Relaxed structures: P-3m1 CaI2(0001) on Cmc21 SrBi2Ta2O9(100)

5 cells of CaI2(0001) on 3 of SrBi2Ta2O9(100), with [1-100] along [01-1]; the film is strained by +4.8% and +0.9% in the plane and −2.6% along its normal. The learned potential PET-MAD placed the film on the substrate, for up to three pairs of terminations. DFT then relaxed up to 6 Å on each side of the interface, with the rest of the substrate held and the rest of the film rigid, and the same atoms of each slab alone.

The interface (24 Bi, 15 Ca, 30 I, 108 O, 12 Sr and 24 Ta atoms), relaxed in r2SCAN+rVV10:
213
Lattice="5.518 5.5331 0 -11.036 5.5331 0 0 0 57.6" pbc="T T F"
O -6.881 5.213 6.745
O -1.363 5.213 6.745
O 4.155 5.213 6.745
O -9.643 5.875 6.745
O -4.125 5.875 6.745
O 1.393 5.875 6.745
Bi -8.499 4.596 7.842
Bi -2.981 4.596 7.842
Bi 2.537 4.596 7.842
Bi -0.221 0.95 7.854
Bi -5.739 6.483 7.854
Bi -0.221 6.483 7.854
O -5.403 4.758 9.155
O 0.115 4.758 9.155
O -8.164 6.312 9.155
O -2.646 6.312 9.155
O 2.872 6.312 9.155
O -5.403 10.291 9.155
O -1.224 2.709 10.894
O -3.985 2.82 10.9
O 1.533 2.82 10.9
O -6.742 8.242 10.894
O -1.224 8.242 10.894
O -3.985 8.353 10.9
Ta -2.684 1.353 10.956
Ta -5.444 4.178 10.955
Ta 0.074 4.178 10.955
Ta -8.202 6.886 10.956
Ta -2.684 6.886 10.956
Ta -5.444 9.712 10.955
O -6.831 5.49 11.416
O -1.313 5.49 11.416
O 4.205 5.49 11.416
O -9.591 5.575 11.415
O -4.073 5.575 11.415
O 1.445 5.575 11.415
Sr 0.034 1.392 13.032
O -2.627 1.611 13.032
O -5.386 3.922 13.032
O 0.132 3.922 13.032
Sr -8.243 4.141 13.032
Sr -2.725 4.141 13.032
Sr 2.792 4.141 13.032
Sr -5.484 6.925 13.032
Sr 0.034 6.925 13.032
O -8.145 7.144 13.032
O -2.627 7.144 13.032
O -5.386 9.455 13.032
O -6.867 5.449 14.745
O -1.349 5.449 14.745
O 4.169 5.449 14.745
O -9.626 5.617 14.745
O -4.108 5.617 14.745
O 1.41 5.617 14.745
Ta -2.686 1.373 15.134
O -1.154 2.648 15.133
O -3.913 2.885 15.133
O 1.605 2.885 15.133
Ta -5.444 4.16 15.134
Ta 0.074 4.16 15.134
Ta -8.204 6.906 15.134
Ta -2.686 6.906 15.134
O -6.672 8.182 15.133
O -1.154 8.182 15.133
O -3.913 8.418 15.133
Ta -5.445 9.693 15.134
O -5.366 4.501 16.982
O 0.152 4.501 16.982
O -8.125 6.566 16.982
O -2.607 6.566 16.982
O 2.911 6.566 16.982
O -5.366 10.034 16.982
Bi -0.213 1.216 17.977
Bi -8.49 4.317 17.977
Bi -2.972 4.317 17.977
Bi 2.546 4.317 17.977
Bi -5.731 6.749 17.977
Bi -0.213 6.749 17.977
O -1.463 2.712 19.188
O -4.222 2.821 19.188
O 1.296 2.821 19.188
O -6.981 8.245 19.188
O -1.463 8.245 19.188
O -4.222 8.354 19.188
O -6.981 5.479 19.253
O -1.463 5.479 19.253
O 4.055 5.479 19.253
O -9.74 5.588 19.253
O -4.222 5.588 19.253
O 1.296 5.588 19.253
Bi -2.972 1.55 20.465
Bi -5.731 3.983 20.465
Bi -0.213 3.983 20.465
Bi -8.49 7.083 20.465
Bi -2.972 7.083 20.465
Bi -5.731 9.516 20.465
O 0.152 1.734 21.459
O -2.607 3.799 21.459
O 2.911 3.799 21.459
O -5.366 7.267 21.459
O 0.152 7.267 21.459
O -2.607 9.332 21.459
Ta 0.074 1.393 23.308
Ta -8.204 4.14 23.308
Ta -2.685 4.14 23.308
Ta 2.833 4.14 23.308
O -6.672 5.415 23.308
O -1.154 5.415 23.308
O 4.364 5.415 23.308
O -9.431 5.651 23.308
O -3.913 5.651 23.308
O 1.605 5.651 23.308
Ta -5.444 6.926 23.308
Ta 0.073 6.926 23.308
O -1.349 2.682 23.697
O -4.108 2.851 23.697
O 1.41 2.851 23.697
O -6.867 8.215 23.697
O -1.349 8.215 23.697
O -4.108 8.384 23.697
O 0.132 1.156 25.41
Sr -2.725 1.375 25.41
Sr -5.484 4.158 25.41
Sr 0.034 4.158 25.41
O -8.145 4.378 25.41
O -2.627 4.378 25.41
O 2.891 4.378 25.41
O -5.386 6.689 25.41
O 0.132 6.689 25.41
Sr -8.243 6.908 25.41
Sr -2.725 6.908 25.41
Sr -5.484 9.691 25.41
O -1.324 2.743 27.038
O -4.096 2.792 27.018
O 1.471 2.815 27.016
O -6.805 8.255 27.007
O -4.07 8.339 27.048
O -1.326 8.253 27.057
Ta 0.086 1.436 27.494
Ta -8.212 4.136 27.47
Ta -2.717 4.098 27.488
Ta 2.863 4.128 27.491
O 4.284 5.513 27.531
O -9.511 5.585 27.549
O -3.998 5.577 27.507
Ta -5.45 6.944 27.486
Ta 0.073 6.929 27.498
O -6.753 5.477 27.552
O -1.256 5.479 27.585
O 1.511 5.567 27.578
O 0.158 2.112 29.234
O 3.061 3.536 29.248
O -2.808 3.54 29.295
O -5.314 7.412 29.317
O 0.078 7.501 29.313
O -2.67 9.107 29.312
Bi -0.424 3.997 30.348
Bi -2.733 7.165 30.256
Bi -5.71 3.849 30.51
Bi -5.478 9.084 30.749
Bi -3.005 1.79 30.804
Bi -8.689 7.707 30.78
O 1.381 3.892 31.328
O -1.237 2.509 31.518
O -1.394 8.085 31.59
O -4.04 7.859 31.723
O -4.162 3.251 31.818
O -6.976 8.239 31.785
I -1.448 5.281 33.206
I -6.721 5.375 33.204
Ca -2.659 8.138 33.609
I 2.712 6.441 33.898
Ca -4.035 3.78 34.089
I -5.251 9.755 34.091
I 1.382 2.519 34.209
Ca -6.961 7.513 35.66
Ca 0.597 5.119 35.76
I -4.126 6.383 36.043
Ca -0.256 0.858 36.221
I -0.425 8.004 36.156
I -1.536 3.451 37.159
I -8.598 5.598 37.389
I 3.185 4.437 37.47
I 1.386 2.555 40.652
I -6.339 4.768 40.652
I -1.925 5.875 40.652
I 2.49 6.981 40.652
I -5.235 9.195 40.652
Ca -0.464 0.7 42.379
Ca -3.775 4.02 42.379
Ca 0.64 5.126 42.379
Ca -7.085 7.34 42.379
Ca -2.671 8.446 42.379
I -1.211 3.272 44.105
I 3.203 4.378 44.105
I -8.936 5.485 44.105
I -4.522 6.592 44.105
I -0.107 7.698 44.105
I 1.334 2.482 47.446
I -6.391 4.695 47.446
I -1.976 5.802 47.446
I 2.438 6.908 47.446
I -5.287 9.122 47.446
Ca -0.519 0.621 49.164
Ca -3.83 3.941 49.164
Ca 0.584 5.047 49.164
Ca -7.141 7.26 49.164
Ca -2.726 8.367 49.164
I -1.27 3.188 50.882
I 3.144 4.295 50.882
I -8.996 5.402 50.882
I -4.581 6.508 50.882
I -0.167 7.615 50.882

The strained slab of P-3m1 CaI2(0001) alone (15 Ca and 30 I atoms), relaxed in r2SCAN+rVV10:
45
Lattice="5.518 5.5331 0 -11.036 5.5331 0 0 0 30.24" pbc="T T F"
I -2.909 1.574 6.602
I 1.508 2.677 6.602
I -6.217 4.893 6.602
I -1.804 6 6.598
I -5.118 9.318 6.602
Ca -0.346 0.818 8.313
Ca -3.657 4.138 8.311
Ca 0.758 5.243 8.312
Ca -6.968 7.455 8.315
Ca -2.554 8.562 8.31
I -1.101 3.385 10.032
I 3.305 4.49 10.03
I -8.826 5.597 10.03
I -4.409 6.705 10.031
I 0.006 7.812 10.029
I 1.359 2.525 13.412
I -6.366 4.738 13.412
I -1.951 5.844 13.412
I 2.463 6.951 13.412
I -5.262 9.164 13.412
Ca -0.491 0.67 15.139
Ca -3.802 3.99 15.139
Ca 0.613 5.096 15.139
Ca -7.112 7.309 15.139
Ca -2.698 8.416 15.139
I -1.238 3.242 16.866
I 3.176 4.348 16.866
I -8.963 5.455 16.866
I -4.549 6.561 16.866
I -0.135 7.668 16.866
I 1.307 2.452 20.206
I -6.418 4.665 20.206
I -2.003 5.771 20.206
I 2.411 6.878 20.206
I -5.314 9.091 20.206
Ca -0.546 0.59 21.925
Ca -3.857 3.91 21.925
Ca 0.557 5.017 21.925
Ca -7.168 7.23 21.925
Ca -2.753 8.337 21.925
I -1.297 3.158 23.642
I 3.117 4.264 23.642
I -9.023 5.371 23.642
I -4.608 6.478 23.642
I -0.194 7.584 23.642
